Relaxed point defects in Mg3CdTe4 (P-43m)

Each is one defect in a periodic cell, named by the atoms that it adds and removes. Nearby atoms may have rearranged, and its site needn't be the most stable one. Unless it was free, the lattice is the bulk crystal's, which may come from another functional.

One Te vacancy (Cd6Mg18Te23, charge -2), relaxed in r2SCAN+rVV10:
47
Lattice="6.458 -6.458 6.458 6.458 -6.458 -6.458 6.458 12.9161 0" pbc="T T T"
Cd 6.476 -5.574 -5.606
Te 11.267 4.853 -4.88
Te 8.117 1.575 -4.841
Mg 9.673 -5.933 -3.805
Mg 6.375 -3.606 -3.612
Mg 9.718 -0.094 -3.254
Mg 12.89 3.311 -3.256
Mg 9.697 6.456 -3.265
Mg 6.476 3.185 -3.246
Te 8.142 -7.836 -1.905
Te 8.065 -1.888 -1.868
Te 11.342 -4.921 -1.659
Te 14.561 -1.642 -1.654
Te 4.86 1.608 -1.639
Te 11.289 1.614 -1.648
Te 17.715 1.636 -1.618
Te 8.095 4.808 -1.631
Te 11.199 8.137 -1.615
Te 1.478 -1.363 -1.382
Mg 9.627 -9.542 -0.2
Cd 6.494 -0.18 -0.171
Cd 6.474 -6.435 -0.083
Mg 9.712 -3.309 -0.082
Cd 12.942 -6.59 -0.015
Mg 16.168 -3.243 0.004
Mg 3.186 -3.086 -0.007
Cd 12.954 0.029 0.036
Mg 9.685 3.178 0.031
Cd 6.439 6.473 0.014
Mg 3.19 2.63 0.51
Te 11.181 -8.101 1.628
Te 8.101 -4.833 1.627
Te 11.277 -1.672 1.603
Te 8.099 1.484 1.613
Te 14.568 1.753 1.622
Te 4.85 4.76 1.59
Te 11.314 4.826 1.612
Te 8.092 8.129 1.627
Te 4.887 -1.623 1.651
Mg 6.47 3.171 3.204
Mg 9.714 6.496 3.212
Mg 9.638 -6.493 3.312
Mg 6.459 -3.249 3.281
Mg 9.644 -0.157 3.326
Mg 12.997 3.371 3.35
Te 11.278 1.623 4.764
Te 8.21 -1.904 5.035

One Te vacancy (Cd6Mg18Te23, charge +1, atomic moments summing to 0.4 μB), relaxed in r2SCAN+rVV10:
47
Lattice="6.458 -6.458 6.458 6.458 -6.458 -6.458 6.458 12.9161 0" pbc="T T T"
Te 11.285 -1.638 -4.763
Te 8.162 1.697 -4.847
Te 11.332 4.875 -4.727
Mg 9.674 0.051 -3.244
Mg 12.89 3.171 -3.241
Mg 9.616 6.424 -3.241
Mg 10.165 -7.018 -2.761
Mg 5.95 -2.795 -2.794
Te 11.296 -4.806 -1.657
Te 8.125 -1.636 -1.652
Te 4.886 1.584 -1.686
Te 11.275 -11.064 -1.643
Te 1.791 -1.626 -1.626
Te 14.544 -1.625 -1.609
Te 11.27 1.613 -1.621
Te 8.054 4.813 -1.609
Te 14.47 4.775 -1.59
Te 11.214 8.021 -1.591
Mg 3.625 3.611 -0.4
Cd 12.998 -6.356 0.024
Mg 9.694 -3.243 0.004
Mg 16.242 -3.131 0.011
Cd 12.891 -0.026 0.002
Cd 6.584 0.076 0.026
Mg 9.742 3.287 -0.029
Cd 6.47 6.472 0.031
Cd 12.896 6.454 0.042
Mg 16.029 3.17 0.071
Mg 9.62 9.602 0.059
Te 11.265 -8.043 1.528
Te 4.888 -1.648 1.517
Te 8.107 -4.826 1.597
Te 11.262 -1.658 1.643
Te 8.164 1.701 1.634
Te 14.468 1.603 1.685
Te 11.291 4.839 1.661
Te 8.092 8.03 1.705
Mg 6.506 -3.232 3.145
Mg 9.675 -6.44 3.166
Mg 12.957 -3.224 3.189
Mg 9.733 0.056 3.205
Mg 6.522 3.232 3.232
Mg 12.938 3.286 3.308
Mg 9.762 6.477 3.33
Te 8.069 -1.572 4.766
Te 11.302 1.628 4.857
Cd 12.046 5.643 5.522

One Mg vacancy (Cd6Mg17Te24, charge -2), relaxed in r2SCAN+rVV10:
47
Lattice="6.458 -6.458 6.458 6.458 -6.458 -6.458 6.458 12.9161 0" pbc="T T T"
Te 11.257 -1.642 -4.826
Te 8.085 1.607 -4.838
Te 11.292 4.852 -4.838
Te 7.99 -4.694 -4.702
Mg 9.623 -6.394 -3.322
Mg 12.884 -3.248 -3.227
Mg 9.611 -0.066 -3.156
Mg 6.451 3.19 -3.228
Mg 12.926 3.264 -3.229
Mg 9.768 6.525 -3.156
Te 4.924 -4.703 -1.75
Te 7.999 -1.755 -1.753
Te 8.103 4.818 -1.65
Te 11.291 -11.281 -1.613
Te 8.104 -8.074 -1.63
Te 11.262 -4.837 -1.629
Te 1.66 -1.625 -1.63
Te 14.548 -1.641 -1.639
Te 4.819 1.611 -1.625
Te 11.278 1.633 -1.646
Cd 6.386 -6.361 -0.09
Mg 3.311 -3.287 -0.066
Mg 9.609 -3.174 -0.067
Cd 6.535 -0.106 -0.089
Mg 9.76 -9.584 0.047
Mg 16.148 -3.23 0.028
Cd 12.922 0.017 0.02
Mg 3.163 3.129 0.045
Mg 9.69 3.228 0.016
Cd 6.461 6.435 0.018
Cd 12.787 -6.547 0.061
Cd 0.138 0.086 0.062
Te 8.098 -4.832 1.631
Te 4.818 -1.628 1.632
Te 11.276 -1.647 1.629
Te 8.078 1.621 1.628
Te 14.58 1.643 1.631
Te 11.3 4.835 1.632
Te 8.104 8.101 1.63
Te 11.391 -8.22 1.76
Mg 9.755 -6.52 3.138
Mg 6.46 -3.229 3.222
Mg 9.674 -0.015 3.236
Mg 12.953 3.246 3.233
Mg 9.707 6.474 3.24
Te 8.091 -1.635 4.84
Te 11.291 1.637 4.821

One interstitial Te atom (Cd6Mg18Te25, charge -2), loosely relaxed in r2SCAN+rVV10:
49
Lattice="6.458 -6.458 6.458 6.458 -6.458 -6.458 6.458 12.9161 0" pbc="T T T"
Te 7.722 -5.188 -5.145
Te 11.191 4.671 -4.903
Te 8.206 1.518 -4.614
Mg 9.834 6.501 -3.308
Mg 6.792 -3.264 -3.16
Te 9.695 -3.234 -3.24
Mg 12.587 -3.189 -3.155
Mg 12.913 3.23 -3.23
Mg 9.618 -6.142 -3.137
Mg 9.761 -0.317 -3.139
Te 8.206 4.843 -1.793
Te 8.092 -8.045 -1.635
Te 4.914 -4.774 -1.642
Te 14.464 -1.685 -1.636
Te 11.281 1.588 -1.631
Te 4.714 1.763 -1.564
Te 11.606 -5.162 -1.222
Te 7.78 -1.299 -1.231
Mg 9.69 -3.232 -0.257
Cd 6.715 6.74 -0.324
Mg 9.749 -9.645 -0.035
Cd 6.473 -6.43 0.024
Mg 16.013 -3.381 -0.023
Mg 3.361 -3.08 -0.028
Cd 12.904 -0.026 0.028
Mg 9.622 3.187 -0.033
Cd 13.169 -6.769 0.323
Cd 6.215 0.302 0.314
Mg 3.227 3.234 0.336
Te 5.192 5.194 1.315
Te 8.137 -4.775 1.599
Te 11.238 -1.684 1.597
Te 14.612 1.618 1.568
Te 11.22 4.844 1.563
Te 8.179 8.253 1.554
Te 11.327 -8.269 1.818
Te 4.712 -1.519 1.836
Te 8.043 1.81 1.817
Mg 12.916 3.234 3.058
Mg 9.535 6.414 3.146
Mg 9.748 -6.41 3.21
Mg 12.893 -3.26 3.229
Mg 6.477 -3.2 3.23
Mg 9.63 -0.043 3.207
Te 11.251 1.722 4.656
Te 14.584 4.743 4.656
Te 11.162 8.069 4.664
Te 8.205 -1.76 4.886
Cd 12.659 6.177 6.136

One interstitial Te atom (Cd6Mg18Te25, charge -1, atomic moments summing to 0.6 μB), relaxed in r2SCAN+rVV10:
49
Lattice="6.458 -6.458 6.458 6.458 -6.458 -6.458 6.458 12.9161 0" pbc="T T T"
Te 7.813 -5.197 -5.149
Te 11.262 4.701 -4.914
Te 8.166 1.545 -4.698
Mg 9.843 6.482 -3.323
Mg 6.571 -3.278 -3.206
Mg 6.462 3.205 -3.226
Mg 12.929 3.212 -3.246
Mg 9.556 -6.216 -3.141
Mg 12.685 -3.146 -3.139
Te 9.297 -3.006 -3.126
Mg 9.725 -0.174 -3.143
Te 8.238 4.811 -1.794
Te 8.095 -8.092 -1.626
Te 4.899 -4.826 -1.61
Te 14.53 -1.671 -1.622
Te 11.311 1.593 -1.63
Te 4.726 1.769 -1.57
Te 11.496 -5.034 -1.383
Te 7.775 -1.21 -1.134
Cd 6.719 6.602 -0.257
Mg 9.647 -3.179 -0.148
Mg 9.761 -9.686 -0.045
Cd 6.495 -6.48 0.044
Mg 16.087 -3.36 -0.024
Mg 3.343 -3.128 -0.016
Cd 12.937 -0.034 0.017
Mg 9.66 3.184 -0.036
Cd 13.12 -6.652 0.147
Mg 3.167 3.255 0.274
Cd 6.123 0.41 0.436
Te 5.132 5.065 1.388
Te 8.14 -4.798 1.608
Te 11.279 -1.678 1.606
Te 14.629 1.599 1.565
Te 11.245 4.81 1.59
Te 8.172 8.187 1.567
Te 11.335 -8.178 1.703
Te 4.71 -1.552 1.831
Te 8.094 1.806 1.826
Mg 12.919 3.17 3.071
Mg 9.767 -6.415 3.207
Mg 6.482 -3.226 3.218
Mg 9.681 -0.046 3.208
Mg 9.598 6.419 3.164
Te 14.648 4.681 4.608
Te 11.3 1.651 4.716
Te 11.235 8.045 4.701
Te 8.185 -1.734 4.84
Cd 12.781 6.124 6.093

Te in place of one Mg atom (Cd6Mg17Te25, charge +1, atomic moments summing to 0.6 μB), relaxed in r2SCAN+rVV10:
48
Lattice="6.458 -6.458 6.458 6.458 -6.458 -6.458 6.458 12.9161 0" pbc="T T T"
Te 8.204 -5.051 -5.024
Te 11.248 -1.622 -4.82
Te 8.065 1.618 -4.808
Te 11.254 4.76 -4.79
Te 6.823 -2.864 -3.586
Mg 9.705 -6.533 -3.151
Mg 12.922 -3.173 -3.242
Mg 9.727 0.058 -3.227
Mg 12.94 3.193 -3.237
Mg 6.485 3.265 -3.227
Mg 9.705 6.435 -3.206
Te 11.248 -4.765 -1.687
Te 4.836 1.656 -1.655
Te 4.863 -4.84 -1.633
Te 14.556 -1.646 -1.612
Te 11.312 1.644 -1.612
Te 8.104 4.822 -1.608
Te 14.539 4.785 -1.612
Te 8.109 11.205 -1.637
Te 8.213 -1.445 -1.389
Cd 12.928 -6.36 -0.094
Mg 16.127 -3.267 0.007
Cd 12.913 -0.026 0.003
Mg 16.07 3.088 -0.047
Mg 9.693 3.22 0.002
Mg 3.258 3.268 -0.045
Cd 12.906 6.419 0.017
Cd 6.447 6.454 -0.003
Mg 9.703 9.635 0.009
Mg 9.73 -3.295 0.095
Cd 6.337 0.109 0.14
Te 11.089 -7.942 1.448
Te 11.28 4.796 1.646
Te 8.103 8.057 1.633
Te 8.073 -4.852 1.654
Te 4.799 -1.67 1.659
Te 11.278 -1.629 1.661
Te 14.547 1.575 1.665
Te 8.1 1.662 1.67
Mg 6.461 -3.24 3.238
Mg 9.682 0.003 3.245
Mg 12.91 3.188 3.216
Mg 9.676 6.418 3.224
Mg 9.62 -6.423 3.32
Te 8.07 -1.629 4.826
Te 11.275 1.626 4.83
Te 11.287 8.056 4.802
Cd 12.793 6.284 6.369

Mg in place of one Te atom (Cd6Mg19Te23, charge +4), relaxed in r2SCAN+rVV10:
48
Lattice="6.458 -6.458 6.458 6.458 -6.458 -6.458 6.458 12.9161 0" pbc="T T T"
Te 11.303 -1.607 -4.832
Te 11.248 4.801 -4.794
Mg 9.659 0.221 -3.268
Mg 12.88 3.19 -3.267
Mg 9.6 6.423 -3.28
Mg 9.852 -3.071 -3.094
Mg 10.096 -7.002 -2.823
Mg 5.902 -2.854 -2.831
Te 4.817 1.528 -1.731
Te 17.686 1.686 -1.658
Te 8.075 4.749 -1.665
Te 8.115 11.202 -1.658
Te 11.324 -4.815 -1.646
Te 8.089 -1.62 -1.648
Te 14.564 -1.611 -1.621
Te 11.293 1.631 -1.635
Te 14.457 4.773 -1.628
Te 11.2 7.979 -1.618
Mg 3.647 3.655 -0.555
Cd 6.66 6.647 -0.249
Mg 16.147 -3.207 -0.025
Cd 12.883 -0.034 -0.027
Mg 15.983 3.109 0
Mg 9.756 3.277 -0.047
Cd 12.845 6.388 0.021
Mg 9.59 9.559 0.009
Cd 13.073 -6.633 0.188
Mg 9.662 -3.264 0.181
Cd 6.308 0.181 0.186
Te 11.155 -8.11 1.531
Te 4.832 -1.74 1.533
Te 8.177 1.634 1.547
Te 8.034 -4.896 1.588
Te 14.511 -4.765 1.573
Te 11.269 -1.639 1.645
Te 14.463 1.566 1.643
Te 11.261 4.802 1.672
Te 8.048 8.041 1.676
Mg 9.57 -6.496 3.17
Mg 6.451 -3.336 3.16
Mg 12.894 -3.236 3.192
Mg 9.684 0.012 3.179
Mg 6.699 3.222 3.182
Mg 12.88 3.177 3.203
Mg 9.679 6.441 3.214
Te 7.995 -1.614 4.714
Te 11.216 1.62 4.811
Cd 12.514 6.064 6.047

Mg in place of one Te atom (Cd6Mg19Te23, charge -2), relaxed in r2SCAN+rVV10:
48
Lattice="6.458 -6.458 6.458 6.458 -6.458 -6.458 6.458 12.9161 0" pbc="T T T"
Mg 7.087 -4.362 -5.818
Cd 7.205 -7.086 -5.279
Te 11.437 -1.496 -4.775
Te 11.109 4.582 -4.714
Mg 9.474 -5.897 -4.113
Mg 6.355 -3.22 -3.377
Mg 6.528 3.211 -3.262
Mg 12.913 -3.246 -3.198
Mg 9.675 0.006 -3.247
Mg 9.745 6.47 -3.23
Mg 12.897 3.221 -3.078
Te 8.161 -7.933 -1.785
Te 11.181 -4.912 -1.813
Te 8.098 -1.699 -1.715
Te 14.619 -1.642 -1.655
Te 4.901 1.676 -1.658
Te 4.814 -4.8 -1.598
Te 8.123 4.83 -1.613
Te 11.434 -11.276 -1.465
Te 11.261 1.572 -1.536
Mg 9.668 -9.58 -0.099
Cd 12.78 -6.533 -0.095
Mg 16.137 -3.354 -0.058
Mg 9.711 -3.307 -0.087
Cd 6.488 -0.048 -0.067
Cd 6.524 -6.471 -0.042
Mg 3.255 -3.111 -0.03
Cd 12.954 -0.077 0.035
Cd 6.589 6.571 0.029
Mg 9.677 3.216 0.073
Mg 3.495 2.908 0.514
Te 14.492 -4.909 1.548
Te 8.035 -4.731 1.632
Te 11.268 -1.706 1.619
Te 4.86 -1.573 1.639
Te 14.604 1.624 1.574
Te 11.302 4.851 1.637
Te 11.071 -7.94 1.666
Te 8.105 1.566 1.69
Te 8.178 8.197 1.721
Mg 12.97 3.218 3.178
Mg 9.564 -6.339 3.313
Mg 6.417 -3.16 3.278
Mg 9.642 -0.156 3.304
Mg 9.82 6.548 3.304
Te 11.321 1.569 4.751
Te 14.464 4.837 4.815
Te 8.168 -1.829 5.042

Mg in place of one Te atom (Cd6Mg19Te23, charge -4), loosely relaxed in r2SCAN+rVV10:
48
Lattice="6.458 -6.458 6.458 6.458 -6.458 -6.458 6.458 12.9161 0" pbc="T T T"
Cd 7.6 -5.497 -5.436
Te 8.211 1.644 -4.867
Te 11.41 4.969 -4.936
Mg 9.177 -3.876 -3.821
Mg 9.225 -6.733 -3.557
Mg 6.339 -3.743 -3.62
Mg 9.637 -0.144 -3.264
Mg 12.783 3.286 -3.26
Mg 9.725 6.333 -3.265
Mg 12.784 -3.248 -3.231
Te 4.86 1.596 -1.789
Te 11.217 -4.98 -1.684
Te 7.929 -1.725 -1.722
Te 14.524 -1.655 -1.685
Te 11.205 1.57 -1.658
Te 8.009 4.822 -1.671
Te 11.118 8.065 -1.579
Te 14.457 4.65 -1.497
Mg 2.773 2.808 -0.248
Mg 9.611 -3.294 -0.127
Mg 3.134 -3.08 -0.058
Mg 9.642 3.26 -0.054
Cd 12.92 -6.485 0.044
Mg 16.264 -3.139 0.013
Cd 6.469 0.012 -0.016
Cd 12.919 -0.011 -0.032
Mg 16.226 3.088 -0.044
Cd 12.867 6.481 -0.033
Cd 6.42 6.52 0.123
Te 11.235 -1.675 1.543
Te 4.697 4.688 1.482
Te 11.218 -8.15 1.625
Te 8.085 -4.848 1.617
Te 4.875 -1.698 1.61
Te 14.55 1.561 1.64
Te 8.069 1.721 1.629
Te 11.219 4.823 1.624
Te 8.106 8.208 1.689
Mg 12.936 -3.274 3.125
Mg 9.68 0.033 3.146
Mg 9.626 -6.572 3.225
Mg 6.373 -3.323 3.249
Mg 12.984 3.28 3.201
Mg 9.71 6.569 3.267
Te 8.057 -1.578 4.662
Te 11.285 1.657 4.737
Te 14.396 4.925 4.854
Te 11.399 7.939 4.918

Mg in place of one Te atom (Cd6Mg19Te23, charge -3, atomic moments summing to 0.3 μB), relaxed in r2SCAN+rVV10:
48
Lattice="6.458 -6.458 6.458 6.458 -6.458 -6.458 6.458 12.9161 0" pbc="T T T"
Cd 7.612 -5.399 -5.633
Te 11.421 4.92 -4.944
Mg 9.294 -3.723 -3.894
Mg 8.93 -6.524 -3.382
Mg 6.503 -3.823 -3.368
Mg 9.592 -0.131 -3.276
Mg 12.776 3.23 -3.262
Mg 9.74 6.317 -3.299
Mg 12.828 -3.228 -3.231
Te 4.85 1.574 -1.824
Te 11.176 -4.936 -1.705
Te 7.909 -1.695 -1.657
Te 14.541 -1.661 -1.665
Te 11.188 1.54 -1.671
Te 8.038 4.795 -1.699
Te 14.431 4.606 -1.467
Te 11.121 8.014 -1.544
Mg 2.891 2.955 -0.327
Mg 9.597 -3.279 -0.091
Mg 3.134 -3.087 -0.051
Mg 9.641 3.229 -0.057
Cd 12.875 -6.541 -0.017
Mg 16.253 -3.173 0.021
Cd 6.351 -0.006 0.04
Cd 12.918 -0.014 -0.032
Mg 16.272 3.066 -0.039
Cd 12.845 6.414 0.031
Cd 6.524 6.531 0.047
Te 14.605 -4.86 1.537
Te 4.771 4.775 1.468
Te 8.057 -4.857 1.62
Te 11.239 -1.673 1.551
Te 14.564 1.563 1.632
Te 8.043 1.69 1.608
Te 11.356 -8.274 1.656
Te 4.644 -1.542 1.696
Te 11.204 4.766 1.664
Te 8.137 8.167 1.7
Mg 12.935 -3.282 3.106
Mg 9.692 0.046 3.134
Mg 9.67 -6.629 3.156
Mg 6.283 -3.263 3.158
Mg 13 3.256 3.227
Mg 9.744 6.534 3.303
Te 8.017 -1.571 4.594
Te 11.302 1.632 4.763
Te 14.434 4.929 4.837
Te 5.006 -4.972 4.91

Cd in place of one Te atom (Cd7Mg18Te23, charge +2), relaxed in r2SCAN+rVV10:
48
Lattice="6.458 -6.458 6.458 6.458 -6.458 -6.458 6.458 12.9161 0" pbc="T T T"
Te 11.305 -1.617 -4.802
Te 8.07 1.647 -4.807
Te 11.252 4.805 -4.771
Cd 9.139 -3.767 -3.782
Mg 9.701 0.076 -3.233
Mg 12.921 3.197 -3.227
Mg 9.622 6.465 -3.233
Mg 9.829 -6.628 -3.102
Mg 6.282 -3.097 -3.105
Te 11.255 -11.221 -1.655
Te 1.681 -1.665 -1.653
Te 11.305 -4.784 -1.635
Te 8.12 -1.615 -1.632
Te 14.579 -1.619 -1.615
Te 4.816 1.587 -1.649
Te 11.288 1.643 -1.623
Te 8.097 4.793 -1.626
Te 14.513 4.834 -1.638
Te 11.274 8.049 -1.645
Mg 3.366 3.361 -0.168
Cd 6.515 6.504 -0.071
Cd 12.964 -6.467 0.043
Mg 16.123 -3.239 0.02
Cd 12.904 -0.014 -0.014
Mg 9.717 3.24 0.013
Mg 16.077 3.217 0.009
Cd 12.89 6.442 0.031
Mg 9.679 9.628 0.006
Mg 9.698 -3.214 0.061
Cd 6.45 0.058 0.055
Te 11.258 -8.091 1.583
Te 8.088 -4.83 1.61
Te 4.83 -1.658 1.591
Te 11.288 -1.629 1.648
Te 8.129 1.629 1.636
Te 14.521 1.618 1.622
Te 8.083 8.087 1.638
Te 11.283 4.826 1.667
Mg 9.665 -6.453 3.186
Mg 6.479 -3.244 3.191
Mg 12.901 -3.216 3.24
Mg 9.71 0.001 3.237
Mg 6.555 3.248 3.226
Mg 12.91 3.197 3.22
Mg 9.673 6.464 3.216
Te 8.06 -1.63 4.811
Te 11.264 1.645 4.844
Cd 12.542 6.092 6.091

Cd in place of one Te atom (Cd7Mg18Te23, charge +4), relaxed in r2SCAN+rVV10:
48
Lattice="6.458 -6.458 6.458 6.458 -6.458 -6.458 6.458 12.9161 0" pbc="T T T"
Te 11.25 4.802 -4.802
Mg 9.657 0.203 -3.259
Mg 12.872 3.189 -3.266
Mg 9.594 6.419 -3.293
Cd 9.871 -3.062 -3.094
Mg 10.098 -6.991 -2.819
Mg 5.902 -2.872 -2.827
Te 11.229 -11.228 -1.656
Te 4.807 1.53 -1.733
Te 8.067 4.736 -1.689
Te 8.109 11.203 -1.662
Te 11.374 -4.853 -1.608
Te 8.04 -1.589 -1.616
Te 14.562 -1.608 -1.614
Te 11.289 1.626 -1.633
Te 14.457 4.77 -1.633
Te 11.179 7.974 -1.615
Mg 3.676 3.674 -0.54
Cd 6.713 6.692 -0.3
Mg 9.751 3.283 -0.057
Mg 16.15 -3.208 -0.029
Cd 12.868 -0.043 -0.018
Mg 15.97 3.099 0
Cd 12.838 6.385 0.008
Mg 9.591 9.574 0.016
Mg 9.65 -3.277 0.146
Cd 13.111 -6.698 0.237
Cd 6.277 0.226 0.224
Te 11.142 -8.127 1.544
Te 4.84 -1.741 1.543
Te 8.03 -4.901 1.571
Te 14.522 -4.778 1.571
Te 11.246 -1.657 1.633
Te 14.448 1.563 1.645
Te 8.18 1.652 1.556
Te 4.904 4.908 1.6
Te 11.251 4.807 1.665
Te 8.051 8.049 1.68
Mg 9.56 -6.491 3.165
Mg 6.461 -3.345 3.16
Mg 12.882 -3.254 3.169
Mg 9.678 0.006 3.17
Mg 6.692 3.228 3.194
Mg 12.869 3.185 3.197
Mg 9.677 6.441 3.219
Te 8.009 -1.628 4.716
Te 11.211 1.619 4.801
Cd 12.524 6.078 6.053

Cd in place of one Te atom (Cd7Mg18Te23, charge -2), relaxed in r2SCAN+rVV10:
48
Lattice="6.458 -6.458 6.458 6.458 -6.458 -6.458 6.458 12.9161 0" pbc="T T T"
Cd 7.014 -6.813 -5.665
Cd 7.637 -4.278 -4.883
Te 11.135 4.61 -4.782
Mg 9.544 -6.151 -4.057
Mg 9.657 -0.01 -3.262
Mg 9.72 6.461 -3.296
Mg 12.906 -3.219 -3.192
Mg 6.097 -2.953 -3.227
Mg 12.892 3.245 -3.148
Te 8.181 -7.949 -1.852
Te 11.182 -4.909 -1.836
Te 8.071 -1.634 -1.656
Te 14.614 -1.643 -1.659
Te 4.903 1.62 -1.655
Te 8.113 4.823 -1.659
Te 11.255 1.594 -1.588
Te 11.217 8.084 -1.607
Te 11.461 -11.405 -1.395
Mg 9.69 -9.647 -0.174
Cd 6.552 -6.472 -0.101
Cd 12.813 -6.53 -0.139
Mg 16.122 -3.359 -0.064
Mg 9.684 -3.319 -0.108
Mg 3.227 -3.187 0.003
Cd 12.928 -0.068 -0.004
Cd 6.517 -0.011 0.03
Mg 9.679 3.23 0.034
Cd 6.598 6.561 0.004
Mg 3.522 2.946 0.42
Te 14.479 -4.912 1.545
Te 14.575 1.634 1.537
Te 10.974 -7.869 1.561
Te 8.005 -4.73 1.62
Te 4.909 -1.683 1.635
Te 11.257 -1.715 1.591
Te 11.311 4.865 1.591
Te 8.13 1.618 1.714
Te 4.981 4.964 1.663
Te 8.167 8.152 1.736
Mg 12.932 3.205 3.146
Mg 12.953 -3.26 3.183
Mg 9.518 -6.331 3.306
Mg 9.641 -0.165 3.291
Mg 9.849 6.545 3.324
Mg 6.419 -3.254 3.393
Te 11.315 1.565 4.745
Te 14.495 4.765 4.793
Te 8.196 -1.813 5.015

Cd in place of one Te atom (Cd7Mg18Te23, charge -4), loosely relaxed in r2SCAN+rVV10:
48
Lattice="6.458 -6.458 6.458 6.458 -6.458 -6.458 6.458 12.9161 0" pbc="T T T"
Cd 7.449 -5.593 -5.537
Te 11.379 4.927 -4.936
Te 8.218 1.623 -4.835
Cd 9.028 -3.944 -3.943
Mg 6.373 -3.652 -3.558
Mg 9.289 -6.608 -3.506
Mg 9.635 -0.204 -3.262
Mg 12.788 3.268 -3.257
Mg 9.732 6.349 -3.277
Mg 12.735 -3.259 -3.239
Te 4.842 1.616 -1.768
Te 14.517 -1.673 -1.691
Te 11.206 1.555 -1.664
Te 8.03 4.82 -1.683
Te 11.283 -5.005 -1.623
Te 7.895 -1.653 -1.645
Te 11.137 8.063 -1.585
Te 14.475 4.673 -1.536
Mg 9.597 -3.312 -0.183
Mg 2.81 2.845 -0.176
Mg 3.155 -3.087 -0.064
Mg 16.219 3.108 -0.052
Mg 9.648 3.241 -0.057
Mg 16.238 -3.174 -0.001
Cd 12.919 -0.025 -0.033
Cd 6.44 0.058 0.035
Cd 12.882 6.468 -0.034
Cd 12.961 -6.505 0.066
Cd 6.476 6.527 0.095
Te 11.229 -1.691 1.529
Te 4.778 4.767 1.459
Te 11.215 -8.138 1.626
Te 8.078 -4.839 1.612
Te 4.844 -1.677 1.628
Te 14.551 1.567 1.629
Te 11.227 4.813 1.618
Te 8.082 1.734 1.659
Te 8.119 8.201 1.676
Mg 12.923 -3.275 3.126
Mg 9.688 0.009 3.146
Mg 9.63 -6.548 3.223
Mg 6.369 -3.308 3.241
Mg 12.985 3.274 3.204
Mg 9.704 6.54 3.267
Te 8.071 -1.598 4.676
Te 11.302 1.637 4.744
Te 14.413 4.919 4.85
Te 11.386 7.944 4.906

Cd in place of one Te atom (Cd7Mg18Te23, charge +3, atomic moments summing to 0.4 μB), relaxed in r2SCAN+rVV10:
48
Lattice="6.458 -6.458 6.458 6.458 -6.458 -6.458 6.458 12.9161 0" pbc="T T T"
Te 11.321 -1.597 -4.799
Te 11.244 4.801 -4.782
Cd 9.423 -3.488 -3.529
Mg 9.611 6.45 -3.259
Mg 9.693 0.134 -3.241
Mg 12.902 3.196 -3.249
Mg 9.958 -6.777 -2.975
Mg 6.119 -2.974 -2.967
Te 11.24 -11.229 -1.66
Te 4.811 1.561 -1.687
Te 8.12 11.226 -1.662
Te 11.327 -4.779 -1.632
Te 8.125 -1.607 -1.631
Te 14.578 -1.618 -1.615
Te 11.294 1.643 -1.624
Te 8.097 4.771 -1.645
Te 14.486 4.813 -1.639
Te 11.242 8.015 -1.633
Mg 3.487 3.484 -0.304
Cd 6.579 6.569 -0.168
Mg 16.127 -3.231 0.009
Cd 12.899 -0.023 -0.023
Mg 16.035 3.171 -0.002
Mg 9.733 3.251 -0.005
Cd 12.875 6.421 0.032
Mg 9.631 9.595 -0.001
Cd 13.011 -6.543 0.106
Mg 9.696 -3.225 0.107
Cd 6.384 0.109 0.111
Te 11.208 -8.098 1.563
Te 8.071 -4.848 1.591
Te 14.517 -4.796 1.627
Te 4.829 -1.703 1.564
Te 11.288 -1.629 1.647
Te 8.148 1.626 1.605
Te 14.497 1.597 1.626
Te 11.275 4.817 1.668
Te 8.063 8.06 1.653
Mg 9.613 -6.47 3.177
Mg 6.466 -3.291 3.177
Mg 12.895 -3.222 3.225
Mg 9.7 -0.003 3.217
Mg 6.618 3.243 3.212
Mg 12.894 3.184 3.206
Mg 9.674 6.451 3.214
Te 8.033 -1.632 4.772
Te 11.236 1.639 4.826
Cd 12.516 6.067 6.062

Cd in place of one Te atom (Cd7Mg18Te23, charge -3, atomic moments summing to 0.3 μB), loosely relaxed in r2SCAN+rVV10:
48
Lattice="6.458 -6.458 6.458 6.458 -6.458 -6.458 6.458 12.9161 0" pbc="T T T"
Cd 7.438 -5.509 -5.729
Te 11.398 4.916 -4.952
Te 8.173 1.59 -4.878
Cd 9.079 -3.851 -4.049
Mg 9.11 -6.471 -3.323
Mg 6.471 -3.738 -3.311
Mg 9.62 -0.197 -3.282
Mg 12.77 3.236 -3.265
Mg 9.73 6.332 -3.304
Mg 12.758 -3.249 -3.248
Te 4.857 1.576 -1.818
Te 14.513 -1.678 -1.677
Te 11.189 1.538 -1.677
Te 8.047 4.806 -1.695
Te 11.241 -4.98 -1.635
Te 7.906 -1.666 -1.612
Te 14.44 4.642 -1.504
Te 11.115 8.012 -1.535
Mg 2.964 2.965 -0.27
Mg 9.61 -3.297 -0.12
Mg 9.643 3.219 -0.059
Cd 12.929 -6.546 0.018
Mg 16.229 -3.185 0.004
Mg 3.147 -3.083 -0.047
Cd 6.37 0.029 0.049
Cd 12.916 -0.014 -0.037
Mg 16.248 3.093 -0.045
Cd 12.859 6.422 0.03
Cd 6.54 6.554 0.048
Te 4.834 4.82 1.437
Te 11.241 -1.678 1.547
Te 8.062 -4.849 1.623
Te 14.556 1.578 1.627
Te 8.051 1.697 1.63
Te 11.344 -8.26 1.655
Te 4.676 -1.543 1.689
Te 11.209 4.772 1.652
Te 8.142 8.186 1.697
Mg 12.939 -3.273 3.112
Mg 9.695 0.029 3.143
Mg 9.672 -6.611 3.158
Mg 6.304 -3.257 3.177
Mg 12.988 3.266 3.229
Mg 9.716 6.51 3.292
Te 8.047 -1.599 4.63
Te 7.984 -7.981 4.843
Te 11.307 1.634 4.76
Te 4.962 -4.961 4.891
